Relaxed surfaces of SrNiO3 (Pnma)

Miller indices refer to the conventional cell with roughly a = 4.8 Å, b = 5.4 Å, c = 9.3 Å. A slab's termination, or an adsorbate's site, needn't be the most stable one. Unless it was free, the lattice is the bulk crystal's, which may come from another functional.

A (011) slab (12 Ni, 36 O and 12 Sr atoms), relaxed in r2SCAN+U:
60
Lattice="4.8303 0 0 0 10.6929 0 0 0 27.8423" pbc="T T F"
O 1.63 1.426 7.815
O 0.785 6.772 7.815
Sr 1.213 4.1 7.946
Sr 1.202 9.447 7.946
O 4.075 0.165 8.564
O 4.078 2.69 8.561
O 3.171 5.511 8.564
O 3.168 8.037 8.561
Ni 0.429 1.427 9.236
Ni 2.858 1.428 9.212
Ni 1.986 6.774 9.236
Ni 4.388 6.775 9.212
O 1.666 0.195 9.949
O 1.663 2.664 9.944
O 0.749 5.541 9.949
O 0.752 8.011 9.944
O 4.059 1.43 10.67
O 3.186 6.776 10.67
Sr 3.646 4.11 10.846
Sr 3.599 9.457 10.846
Sr 1.213 1.466 12.344
Sr 1.202 6.812 12.344
O 1.679 4.144 12.499
O 0.736 9.49 12.499
O 3.141 0.033 13.205
O 4.1 2.916 13.224
O 4.105 5.38 13.205
O 3.146 8.263 13.224
Ni 0.463 4.153 13.923
Ni 2.878 4.155 13.92
Ni 1.952 9.499 13.923
Ni 4.367 9.501 13.92
O 0.73 0.044 14.618
O 1.69 2.927 14.637
O 1.685 5.391 14.618
O 0.726 8.274 14.637
O 4.095 4.164 15.344
O 3.151 9.51 15.344
Sr 3.617 1.495 15.498
Sr 3.628 6.841 15.498
Sr 1.231 4.197 16.997
Sr 1.184 9.544 16.997
O 0.771 1.531 17.172
O 1.644 6.877 17.172
O 3.167 0.297 17.898
O 3.164 2.766 17.893
O 4.078 5.643 17.898
O 4.081 8.112 17.893
Ni 1.973 1.532 18.63
Ni 4.401 1.533 18.606
Ni 0.442 6.879 18.63
Ni 2.845 6.88 18.606
O 0.753 0.27 19.281
O 0.756 2.796 19.278
O 1.663 5.617 19.281
O 1.659 8.143 19.278
Sr 3.628 4.207 19.897
Sr 3.617 9.553 19.897
O 3.2 1.535 20.027
O 4.045 6.882 20.027

A (001) slab (8 Ni, 24 O and 8 Sr atoms), relaxed in r2SCAN+U:
40
Lattice="4.8303 0 0 0 5.4036 0 0 0 32.3006" pbc="T T F"
O 3.182 4.053 7.784
Sr 3.555 1.351 7.939
O 0.743 2.788 8.528
O 0.743 5.317 8.528
Ni 1.958 4.053 9.181
Ni 4.388 4.053 9.201
O 3.156 2.819 9.917
O 3.156 5.286 9.917
O 0.753 4.053 10.639
Sr 1.202 1.351 10.794
Sr 3.638 4.053 12.293
O 4.095 1.351 12.424
O 1.679 0.12 13.138
O 1.679 2.582 13.138
Ni 0.458 1.351 13.849
Ni 2.873 1.351 13.846
O 4.093 0.12 14.555
O 4.093 2.582 14.555
O 1.682 1.351 15.267
Sr 1.221 4.053 15.369
Sr 3.609 1.351 16.931
O 3.148 4.053 17.034
O 0.737 2.822 17.745
O 0.737 5.284 17.745
Ni 1.957 4.053 18.454
Ni 4.373 4.053 18.452
O 3.151 2.821 19.163
O 3.151 5.284 19.163
O 0.735 4.053 19.877
Sr 1.192 1.351 20.008
Sr 3.628 4.053 21.507
O 4.077 1.351 21.662
O 1.674 0.118 22.383
O 1.674 2.584 22.383
Ni 0.442 1.351 23.099
Ni 2.872 1.351 23.119
O 4.087 0.087 23.772
O 4.087 2.615 23.772
Sr 1.275 4.053 24.361
O 1.648 1.351 24.516

A (102) slab (16 Ni, 48 O and 16 Sr atoms), relaxed in r2SCAN+U with the first 30 atoms held:
80
Lattice="5.4036 0 0 0 13.3591 0 0 0 28.745" pbc="T T F"
O 4.053 11.389 12.188
Sr 4.053 4.281 12.446
Sr 1.351 10.978 12.429
Ni 4.053 13.232 12.395
O 4.053 1.739 12.575
O 1.351 4.022 12.845
Sr 1.351 1.479 12.974
Ni 1.351 5.888 13.026
Sr 4.053 8.141 12.991
O 1.351 7.73 13.232
O 2.823 12.858 13.734
O 5.283 12.858 13.734
Ni 4.053 11.483 14.061
O 0.121 5.498 14.384
O 2.581 5.498 14.384
O 2.823 10.129 14.373
O 5.283 10.129 14.373
Ni 1.351 4.143 14.696
O 0.121 2.768 15.023
O 2.581 2.768 15.023
O 4.053 7.896 15.525
Ni 4.053 9.739 15.731
Sr 4.053 0.788 15.783
Sr 1.351 7.485 15.765
O 4.053 11.605 15.911
O 1.351 0.529 16.182
Sr 4.053 4.648 16.327
Sr 1.351 11.345 16.31
Ni 1.351 2.395 16.362
O 1.351 4.237 16.568
O 0.711 12.631 7.518
O 2.149 12.628 7.545
Ni 1.415 11.017 8.014
O 0.412 3.479 8.071
O 0.155 9.745 8.391
O 2.666 9.742 8.418
O 4.182 1.526 8.882
Sr 1.381 1.354 8.978
Ni 4.364 3.415 9.072
O 4.111 5.201 9.174
Sr 4.124 7.694 9.231
O 1.404 7.499 9.51
Sr 4.094 11.71 9.618
Sr 1.477 4.958 9.694
Ni 1.398 9.349 9.698
O 1.393 11.219 9.856
O 2.881 3.017 10.327
O 5.327 2.976 10.523
Ni 4.065 1.623 10.711
O 2.835 0.255 11.01
O 0.141 8.97 11.049
O 5.294 0.239 11.054
O 2.616 8.969 11.074
Ni 1.375 7.627 11.369
O 0.136 6.262 11.679
O 2.606 6.269 11.718
O 2.811 9.362 17.076
O 5.293 9.376 17.071
Ni 4.066 7.996 17.395
O 0.11 2.004 17.735
O 2.558 2.004 17.742
O 2.846 6.643 17.715
O 5.329 6.683 17.708
Ni 1.321 0.639 18.064
O 0.045 12.629 18.381
O 2.616 12.647 18.425
O 4.177 4.423 18.858
Sr 4.034 10.649 18.885
Sr 1.467 4.111 19.095
Ni 4.109 6.281 19.084
O 4.075 8.157 19.256
Sr 3.97 1.236 19.582
Sr 1.362 7.897 19.551
Ni 1.306 12.214 19.715
O 1.343 10.456 19.774
O 1.275 0.697 19.935
O 2.841 5.932 20.362
O 5.34 5.904 20.404
Ni 4.051 4.554 20.706
O 3.128 3.141 20.906

A (221) slab (24 Ni, 72 O and 24 Sr atoms), relaxed in r2SCAN+U:
120
Lattice="7.2478 0 0 3.2191 18.8022 0 0 0 25.7246" pbc="T T F"
O 2.969 6.854 7.808
O 7.065 12.403 7.916
O 6.325 1.947 8.145
Sr 5.808 4.342 8.054
O 3 0.582 8.242
O 3.488 5.556 8.161
O 4.788 16.374 8.158
Ni 4.702 1.33 8.266
O 7.974 10.09 8.267
Ni 6.406 10.849 8.421
O 8.834 14.839 8.372
Ni 3.25 15.616 8.448
Sr 7.121 17.014 8.535
Ni 1.677 5.793 8.559
O 4.583 11.521 8.607
O 7.223 6.505 8.722
Sr 3.815 18.796 8.775
Sr 2.079 12.014 8.936
O 5.53 9.224 9.017
O 0.821 4.312 9.248
O 4 2.598 9.492
Sr 5.789 13.562 9.544
O 9.651 16.792 9.54
O 4.882 0.225 9.818
O 3.455 14.54 9.907
Sr 4.227 7.395 10.047
Ni 3.182 1 10.061
O 2.963 9.697 10.071
Ni 4.683 10.442 10.091
Sr 7.784 8.755 10.234
O 6.402 11.151 10.194
Ni 8.936 15.117 10.217
O 5.572 4.922 10.318
O 1.444 1.688 10.359
Ni 7.308 5.604 10.351
O 1.806 6.295 10.369
O 7.194 15.723 10.504
O 5.578 18.215 10.67
O 8.231 13.53 10.833
Sr 6.172 2.331 11.052
Sr 2.575 3.872 11.206
O 3.85 11.654 11.278
O 6.513 6.875 11.48
O 4.789 9.396 11.688
O 10.32 18.717 11.782
Ni 1.59 0.632 11.857
O 3.313 1.34 11.905
O 7.402 4.608 11.948
Ni 3.075 10.077 11.87
Sr 4.262 16.299 11.876
O 5.676 13.963 12.015
O 9.106 15.463 12.046
Ni 5.681 5.325 12.123
O 8.575 10.726 12.136
Ni 7.384 14.698 12.057
Sr 7.868 17.815 12.199
O 3.964 6.022 12.314
O 2.281 8.493 12.513
O 4.873 3.758 12.713
Sr 6.221 11.415 12.765
O 0.775 1.849 13.011
Sr 2.646 12.995 12.959
O 6.586 15.917 13.211
O 4.903 18.388 13.41
Sr 8.247 6.595 13.525
Ni 7.215 0.283 13.602
O 7.54 13.684 13.588
O 7.008 8.947 13.679
Ni 8.731 9.712 13.668
O 3.191 10.446 13.709
O 5.494 1 13.776
O 2.335 4.267 13.819
Sr 4.605 8.11 13.848
Ni 4.058 4.976 13.867
O 5.794 5.692 13.943
Ni 5.792 14.333 13.854
O 4.078 15.014 14.036
O 9.601 17.534 14.245
O 5.017 12.756 14.447
Sr 3.073 1.735 14.519
Sr 6.724 3.277 14.673
O 7.884 10.88 14.892
O 3.289 6.194 15.055
O 1.673 8.686 15.221
Ni 5.588 0.004 15.373
O 7.323 0.685 15.407
O 4.204 3.919 15.366
O 7.061 18.115 15.355
Ni 7.179 9.293 15.507
O 2.465 13.258 15.531
Sr 8.33 15.654 15.491
Ni 4.184 13.968 15.634
Ni 2.466 4.607 15.664
O 5.904 14.712 15.654
Sr 4.64 17.015 15.677
O 5.411 9.869 15.818
O 8.013 5.382 15.906
O 1.648 3.009 16.232
O 6.464 7.618 16.184
Sr 3.078 10.847 16.181
O 4.827 1.295 16.476
O 3.337 15.186 16.707
Sr 6.788 12.396 16.788
Sr 5.052 5.614 16.95
O 8.892 17.904 17.003
O 4.284 12.889 17.118
Sr 1.746 7.396 17.19
Ni 7.19 18.616 17.166
Ni 5.617 8.793 17.276
Ni 2.461 13.561 17.303
O 7.281 9.57 17.353
Ni 0.946 4.278 17.458
O 2.648 5.026 17.483
O 8.14 14.32 17.457
O 2.16 0.051 17.564
O 6.571 3.661 17.579
O 4.079 8.036 17.567
Sr 7.088 1.265 17.67
O 9.049 12.007 17.809
O 5.898 17.556 17.917

A (111) slab (16 Ni, 48 O and 16 Sr atoms), relaxed in r2SCAN+U:
80
Lattice="7.2478 0 0 3.2191 9.9049 0 0 0 28.8329" pbc="T T F"
O 0.769 0.344 7.902
O 7.122 2.7 7.89
Ni 6.45 1.092 8.142
O 4.63 1.735 8.44
O 8.779 9.282 8.455
Sr 2.128 2.167 8.79
O 1.652 5.038 8.797
O 4.961 6.303 8.887
Ni 3.359 5.692 9.05
Sr 7.367 7.333 9.177
Sr 5.879 3.678 9.64
O 6.218 9.608 9.569
Ni 4.722 0.417 9.715
Sr 3.784 8.784 9.758
O 6.432 1.107 9.941
O 3.465 4.372 10.252
O 2.548 6.649 10.335
Ni 1.712 4.964 10.664
O 8.188 3.328 10.973
O 7.262 5.599 11.019
O 3.905 1.389 11.121
O 8.044 8.993 11.097
Ni 6.339 9.646 11.409
O 5.522 7.972 11.73
O 1.376 0.363 11.769
O 5.643 3.616 12.202
Ni 7.368 4.296 12.37
Sr 6.205 0.94 12.49
O 1.856 4.983 12.531
Sr 4.234 5.924 12.466
O 2.986 8.273 12.903
Sr 2.617 2.398 12.983
Sr 7.826 7.373 13.065
Ni 4.723 8.973 13.083
O 6.432 9.662 13.289
O 7.483 3.01 13.705
O 6.579 5.293 13.731
Ni 5.758 3.645 14.07
O 0.683 0.049 14.447
O 4.965 1.999 14.386
O 4.045 4.284 14.403
O 4.822 7.67 14.43
Ni 3.109 8.309 14.763
O 2.288 6.661 15.102
O 8.632 8.944 15.128
O 2.435 2.291 15.544
Ni 4.144 2.98 15.75
Sr 8.288 4.581 15.768
Sr 6.25 9.556 15.85
O 5.881 3.68 15.93
Sr 6.691 1.109 16.343
O 7.011 6.971 16.302
Sr 4.633 6.029 16.366
Ni 8.747 7.658 16.463
O 3.224 8.338 16.631
O 4.272 1.686 17.064
O 3.345 3.982 17.102
Ni 2.528 2.308 17.424
O 1.743 0.66 17.712
O 8.071 2.961 17.736
O 8.853 6.355 17.814
O 7.927 8.626 17.86
Ni 7.155 6.99 18.169
O 6.319 5.304 18.498
O 5.402 7.582 18.58
O 6.464 0.942 18.892
Ni 0.926 1.632 19.118
Sr 5.083 3.17 19.075
Sr 2.988 8.275 19.193
O 2.649 2.346 19.264
Sr 8.748 4.621 19.656
Ni 5.508 6.262 19.783
O 3.906 5.651 19.946
O 7.215 6.916 20.036
Sr 6.739 9.787 20.043
O 1.018 0.314 20.393
O 7.336 2.672 20.378
Ni 6.445 0.956 20.691
O 4.879 1.704 20.931
O 8.993 9.254 20.942

A (212) slab (24 Ni, 72 O and 24 Sr atoms), relaxed in r2SCAN+U:
120
Lattice="10.4149 0 0 -2.2402 11.6237 0 0 0 27.2636" pbc="T T F"
O 1.001 6.654 7.512
O 5.749 1.915 7.762
O -1.697 10.009 7.951
O 6.749 2.877 8.14
O 5.09 7.501 8.17
Sr 6.872 5.876 8.317
O 0.231 11.579 8.343
Ni -0.248 5.993 8.448
Sr 0.521 9.16 8.574
Sr 3.013 5.9 8.698
O 8.877 7.344 8.707
Ni 4.132 8.863 8.697
Ni -1.494 11.615 8.652
Ni 5.109 3.25 8.837
O 3.027 10.308 8.888
O 9.265 0.17 9.03
O 3.311 3.38 9.272
O 0.74 1.76 9.496
O 8.892 5.018 9.51
Sr 6.955 0.689 9.73
O 5.207 4.888 9.74
Sr 7.259 9.308 9.7
O 2.912 8.048 9.783
O 0.396 6.405 10.126
O 4.857 9.523 10.246
Sr 3.054 0.979 10.412
Ni 8.983 6.633 10.431
O -1.481 11.129 10.38
Ni 9.957 0.892 10.567
O 5.248 2.54 10.629
Ni 3.009 9.708 10.657
O 7.133 6.795 10.775
O 8.731 2.301 10.857
Sr 0.462 3.809 10.899
Ni 4.041 3.956 10.883
O 1.209 9.843 11.023
O 2.858 5.376 11.139
O -1.365 8.289 11.331
O 3.093 11.34 11.507
Sr 7.134 4.159 11.663
O 6.526 11.62 11.746
Sr 4.702 7.2 11.852
O 2.855 3.075 12.007
O 0.232 1.536 12.216
O 9.007 5.977 12.191
Ni 7.838 7.407 12.411
Sr 0.881 7.452 12.415
O 3.081 9.046 12.412
O 4.758 4.565 12.512
Ni 8.838 1.648 12.588
O 6.646 8.837 12.637
Ni 1.889 10.478 12.655
Sr -1.621 10.5 12.821
O 2.949 0.259 12.91
Ni 2.926 4.715 12.879
O 7.02 1.809 13.006
O 1.116 4.865 13.236
O 8.912 3.317 13.465
O 6.623 6.524 13.534
Sr 4.954 10.754 13.471
O 3.005 6.377 13.73
Sr 4.674 2.148 13.793
O 0.717 9.585 13.798
O 8.512 8.037 14.028
O 2.609 11.093 14.258
O 8.92 1.019 14.353
Sr 0.835 2.402 14.442
Ni 6.703 8.187 14.384
Ni 7.739 2.424 14.609
O 2.982 4.065 14.627
Ni 0.791 11.253 14.676
Sr 8.747 5.449 14.849
O 4.87 8.337 14.752
O 6.547 3.856 14.851
Ni 1.79 5.494 14.853
O -1.018 11.366 15.048
O 0.621 6.924 15.073
O 6.773 9.827 15.256
Sr 4.927 5.702 15.412
O 3.102 1.282 15.518
Sr 2.494 8.743 15.6
O 6.536 1.562 15.756
O 0.579 4.613 15.933
O 6.771 7.526 16.125
O 8.42 3.058 16.241
Ni 5.587 8.946 16.381
Sr -1.248 9.092 16.364
O 0.897 10.601 16.407
O 2.496 6.106 16.489
Ni 6.62 3.193 16.606
O 4.381 10.361 16.635
Ni 1.912 0.386 16.696
Ni 0.645 6.268 16.833
Sr 8.814 0.299 16.851
O 0.695 1.773 16.884
O 4.772 3.379 17.018
O -1.183 6.497 17.137
Sr 4.914 0.589 17.534
O 6.716 4.854 17.48
O 4.422 8.013 17.524
Sr 2.37 3.594 17.564
O 0.737 7.884 17.754
O -1.527 11.142 17.768
O 6.318 9.522 17.992
O 2.604 1.108 18.233
O 6.602 2.593 18.376
Ni 4.52 9.652 18.427
Ni 0.708 1.287 18.612
Ni 5.497 4.038 18.567
O 0.751 5.558 18.557
Sr 6.616 7.001 18.566
Sr 9.108 3.741 18.69
Ni -0.539 6.908 18.816
O 9.397 1.323 18.921
Sr 2.756 7.025 18.947
O 4.538 5.401 19.094
O 2.88 10.024 19.124
O 0.91 2.893 19.313
O 3.879 10.986 19.502
O 8.628 6.248 19.752

A (203) slab (24 Ni, 72 O and 24 Sr atoms), relaxed in r2SCAN+U with the first 40 atoms held:
120
Lattice="5.4036 0 0 0 23.4636 0 0 0 26.1274" pbc="T T F"
O 0.121 20.326 11.499
O 2.581 20.326 11.499
Sr 4.053 9.521 11.644
Sr 4.053 5.623 11.654
O 2.823 14.296 11.708
O 5.283 14.296 11.708
O 1.351 9.149 11.941
Ni 1.351 7.296 11.999
Ni 1.351 19.03 12
O 4.053 3.125 12.142
O 1.351 5.423 12.086
Ni 4.053 1.252 12.229
Ni 4.053 12.982 12.228
O 4.053 22.862 12.287
O 0.121 17.715 12.52
O 2.581 17.715 12.52
Sr 1.351 2.925 12.574
Sr 1.351 22.49 12.584
O 2.823 11.685 12.729
O 5.283 11.685 12.729
O 0.121 7.103 13.399
O 2.581 7.103 13.399
Sr 4.053 19.761 13.544
O 2.823 1.073 13.608
O 5.283 1.073 13.608
Sr 4.053 15.863 13.553
O 1.351 19.389 13.84
Ni 1.351 5.806 13.9
Ni 1.351 17.536 13.898
O 4.053 13.365 14.042
O 1.351 15.663 13.985
Ni 4.053 11.492 14.129
Ni 4.053 23.222 14.127
O 4.053 9.639 14.187
O 0.121 4.492 14.419
O 2.581 4.492 14.419
Sr 1.351 9.267 14.483
Sr 1.351 13.165 14.474
O 2.823 21.925 14.628
O 5.283 21.925 14.628
O 4.726 17.392 7.647
O 3.3 17.4 7.661
O 0.168 23.314 7.8
O 2.524 23.316 7.8
O 1.055 11.971 7.883
Ni 1.01 10.246 8.039
Sr 4.037 12.528 8.028
O 3.991 5.962 8.114
O 1.301 8.376 8.233
Ni 1.347 22.085 8.261
Ni 4.023 4.234 8.433
Ni 4.023 15.902 8.4
O 4.04 2.428 8.474
Sr 4.008 8.298 8.481
Sr 1.344 1.761 8.768
O 0.113 20.748 8.755
O 2.582 20.75 8.753
O 2.812 14.594 8.939
O 5.251 14.618 8.917
Sr 1.332 5.921 8.999
O 0.105 10.076 9.6
Sr 4.047 18.973 9.601
O 2.704 10.062 9.694
Sr 4.049 22.683 9.655
O 2.761 4.051 9.765
O 5.305 4.067 9.753
O 1.348 22.383 10.03
Ni 1.382 8.836 10.071
Ni 1.349 20.515 10.082
O 4.038 16.339 10.168
O 1.349 18.64 10.189
Ni 4.045 2.736 10.311
Ni 4.047 14.463 10.323
O 4.054 12.609 10.4
O 0.1 7.477 10.593
O 2.6 7.465 10.59
Sr 1.365 12.238 10.56
Sr 1.343 16.14 10.622
O 2.824 1.458 10.83
O 5.275 1.464 10.825
O 0.129 17.357 15.31
O 2.581 17.36 15.305
Sr 4.06 2.671 15.492
O 2.802 11.33 15.537
O 5.305 11.317 15.533
Sr 4.038 6.564 15.565
O 1.35 6.181 15.727
Ni 1.356 4.326 15.806
Ni 1.359 16.069 15.823
O 1.365 2.449 15.947
O 4.054 0.132 15.951
Ni 4.055 21.729 16.029
Ni 4.021 9.961 16.059
O 4.056 19.822 16.131
Sr 1.354 19.61 16.317
O 2.697 8.738 16.44
O 0.077 14.777 16.379
O 2.658 14.787 16.366
O 5.3 8.725 16.532
Sr 1.358 23.346 16.486
Sr 4.074 12.893 17.11
O 0.152 4.173 17.211
O 2.59 4.195 17.19
Sr 4.061 16.899 17.238
O 2.805 21.501 17.373
O 5.307 21.505 17.37
Sr 1.394 10.525 17.634
O 1.366 16.449 17.648
Ni 1.38 2.889 17.732
Ni 1.379 14.611 17.728
O 4.102 10.431 17.893
O 1.4 12.873 17.989
Ni 4.059 20.317 17.967
Sr 1.367 6.269 18.095
Ni 4.395 8.559 18.093
O 4.351 6.833 18.249
O 0.673 1.386 18.469
O 2.103 1.38 18.456
O 3.344 18.811 18.739
O 4.787 18.815 18.734

A (223) slab (28 Ni, 84 O and 28 Sr atoms), relaxed in r2SCAN+U:
140
Lattice="7.2478 0 0 2.4096 21.3839 0 0 0 27.3068" pbc="T T F"
O 3.148 21.125 7.912
O 7.941 15.972 7.973
Ni 6.426 0.465 8.248
O 7.107 2.087 8.244
O 4.142 16.828 8.19
Ni 2.449 16.433 8.288
O 7.935 20.111 8.293
O 4.605 1.068 8.633
Sr 6.502 18.086 8.732
Sr 4.937 14.468 8.792
Sr 2.105 1.415 9.077
O 2.56 14.954 9.279
O 4.091 9.577 9.445
O 5.372 20.277 9.437
O 1.647 4.27 9.513
Sr 2.897 19.43 9.564
O 3.269 11.902 9.74
O 8.971 17.201 9.732
Ni 7.101 20.954 9.695
O 4.953 5.515 9.802
O 1.635 8.516 9.822
Ni 2.517 10.263 9.775
O 7.213 13.865 9.847
Ni 8.062 15.498 9.776
Ni 3.354 4.871 9.868
O 6.402 0.212 10.029
Sr 5.862 2.788 10.131
Sr 7.406 6.465 10.23
O 7.923 10.812 10.166
O 6.385 16.104 10.27
Sr 5.46 11.149 10.817
O 3.449 3.381 10.853
O 7.208 19.43 10.854
Sr 3.839 7.803 11.034
O 6.288 8.627 10.978
O 4.786 13.99 11.127
O 3.877 0.322 11.228
Ni 8.022 9.323 11.229
Ni 1.696 3.909 11.349
O 2.546 5.626 11.284
O 4.683 18.332 11.306
Ni 5.503 20.033 11.262
O 0.919 2.25 11.401
Ni 6.514 14.606 11.403
O 2.472 9.999 11.553
Sr 1.826 12.634 11.557
O 8.26 15.219 11.617
O 3.765 20.605 11.72
O 7.246 4.488 11.788
Sr 3.343 16.2 11.792
O 8.1 7.794 12.398
O 6.655 13.111 12.48
O 2.158 18.465 12.52
O 5.615 2.346 12.639
Sr 6.96 17.532 12.59
Sr 8.576 21.03 12.563
Ni 6.392 8.388 12.808
O 7.173 10.058 12.757
Ni 3.9 19.121 12.813
Ni 7.334 2.988 12.929
O 5.551 6.695 12.883
O 5.752 15.361 12.938
O 4.166 11.988 12.987
Ni 4.94 13.664 12.957
O 5.608 19.761 13.12
Sr 2.593 1.011 13.227
O 1.829 3.644 13.199
Sr 4.239 4.568 13.246
O 4.646 8.956 13.265
O 3.227 14.24 13.397
O 4.021 17.612 13.909
O 0.192 1.511 14.042
Sr 7.848 5.9 14.061
O 3.01 6.823 14.108
Sr 2.245 9.456 14.08
O 1.64 12.09 14.187
Ni 2.308 18.187 14.35
O 3.082 19.864 14.32
O 6.535 3.772 14.424
Ni 4.752 7.479 14.377
O 8.744 16.491 14.369
Ni 5.694 2.08 14.499
Ni 3.347 12.73 14.493
O 4.913 0.409 14.55
O 6.471 8.122 14.668
Sr 5.919 10.822 14.743
Sr 7.536 14.319 14.717
O 5.09 13.386 14.787
O 7.84 18.74 14.826
O 3.986 2.673 14.909
O 4.84 5.979 15.519
Sr 3.905 15.651 15.515
O 3.483 11.246 15.587
O 6.235 16.632 15.69
Sr 5.422 19.217 15.749
O 2.367 0.468 15.753
O 3.92 8.217 15.906
Ni 7.981 17.246 15.904
O 2.293 4.841 16.022
Ni 3.142 6.559 15.957
Ni 1.744 11.819 16.044
O 2.565 13.519 16.001
Ni 4.065 1.145 16.078
O 8.209 10.145 16.079
O 2.462 17.861 16.18
O 5.798 1.84 16.329
Sr 1 2.664 16.272
O 1.389 7.087 16.453
O 7.288 12.421 16.453
Sr 9.036 20.703 16.49
O 8.11 15.747 17.037
Sr 4.68 4.003 17.077
O 6.572 21.04 17.141
Sr 6.224 7.679 17.176
O 5.684 10.255 17.277
Ni 1.484 5.596 17.439
Ni 2.321 0.205 17.532
O 3.204 1.951 17.484
O 7.133 4.953 17.504
Ni 6.434 16.353 17.531
O 7.283 17.987 17.459
Ni 7.395 10.897 17.612
O 5.525 14.65 17.575
O 3.979 19.949 17.567
Sr 4.351 12.421 17.743
O 3.191 6.197 17.794
O 0.748 0.891 17.862
O 1.875 11.574 17.87
O 4.688 16.897 18.028
Sr 2.733 9.052 18.23
Sr 2.311 17.383 18.514
Sr 7.994 13.765 18.575
O 7.481 9.4 18.674
O 6.56 11.74 19.014
Ni 4.799 15.418 19.019
O 4.979 8.38 19.063
Ni 5.66 10.002 19.059
O 3.106 15.023 19.117
O 6.555 15.88 19.334
O 4.1 10.726 19.395

A (210) slab (20 Ni, 60 O and 20 Sr atoms), relaxed in r2SCAN+U with the first 40 atoms held:
100
Lattice="9.227 0 0 0 11.8376 0 0 0 26.1613" pbc="T T F"
Ni 2.308 0.925 10.991
Ni 2.305 6.843 10.991
Ni 6.922 4.003 11.257
Ni 6.919 9.922 11.257
O 1.595 2.545 11.604
O 3.018 8.464 11.604
Sr 8.45 1.225 11.664
Sr 5.39 7.144 11.664
O 7.632 5.613 11.846
O 6.209 11.532 11.846
O 3.727 1.424 12.11
O 0.886 7.343 12.11
O 5.5 4.488 12.344
O 8.341 10.407 12.344
O 1.595 0.3 12.607
O 3.018 6.218 12.607
Sr 0.777 4.688 12.79
Sr 3.837 10.606 12.79
O 7.632 3.368 12.85
O 6.209 9.286 12.85
Ni 2.305 1.91 13.196
Ni 2.308 7.829 13.196
Ni 6.919 4.988 13.462
Ni 6.922 10.907 13.462
O 3.018 3.531 13.809
O 1.595 9.45 13.809
Sr 5.39 2.211 13.869
Sr 8.45 8.13 13.869
O 7.632 0.68 14.051
O 6.209 6.599 14.051
O 0.886 2.41 14.315
O 3.727 8.329 14.315
O 8.341 5.474 14.549
O 5.5 11.393 14.549
O 3.018 1.285 14.812
O 1.595 7.204 14.812
Sr 3.837 5.673 14.995
Sr 0.777 11.592 14.995
O 6.209 4.353 15.055
O 7.632 10.272 15.055
O 6.06 2.165 7.726
O 7.781 8.084 7.726
O 0.744 5.132 7.94
O 3.87 11.051 7.94
O 7.305 1.553 8.086
O 6.536 7.472 8.086
O 2.996 4.169 8.396
O 1.617 10.088 8.396
Sr 1.064 2.768 8.536
Sr 3.55 8.687 8.536
Ni 2.175 5.633 8.838
Ni 2.439 11.552 8.838
Ni 6.929 3.063 9.045
Ni 6.911 8.982 9.045
Sr 5.406 0.246 9.404
O 3.096 1.491 9.417
Sr 8.434 6.164 9.404
O 1.517 7.409 9.417
O 6.218 4.628 9.662
O 7.622 10.547 9.662
O 0.909 0.459 9.884
O 3.704 6.378 9.884
O 8.357 3.496 10.124
O 5.483 9.415 10.124
O 1.608 5.21 10.476
O 3.006 11.129 10.476
O 6.24 2.378 10.575
Sr 3.896 3.734 10.564
O 7.6 8.297 10.575
Sr 0.718 9.653 10.564
Ni 2.301 2.871 15.407
Ni 2.312 8.79 15.407
Ni 6.884 0.024 15.716
Ni 6.957 5.943 15.716
Sr 8.425 3.123 15.897
Sr 5.415 9.041 15.897
O 1.557 4.478 16.117
O 3.057 10.397 16.117
O 6.158 1.658 16.192
O 7.683 7.577 16.192
O 3.732 3.368 16.555
O 0.881 9.286 16.555
O 8.281 0.597 16.815
O 5.559 6.516 16.815
O 1.609 2.206 16.993
O 3.005 8.125 16.993
Sr 3.95 0.768 17.202
O 7.713 5.121 17.218
Sr 0.664 6.687 17.202
O 6.127 11.04 17.218
Ni 2.327 3.802 17.626
Ni 2.286 9.72 17.626
Ni 6.863 1.381 17.826
Ni 6.978 7.3 17.826
Sr 5.442 4.343 18.105
Sr 8.398 10.262 18.105
O 3.006 4.986 18.605
O 1.608 10.904 18.605
O 5.577 2.017 18.763
O 8.263 7.935 18.763
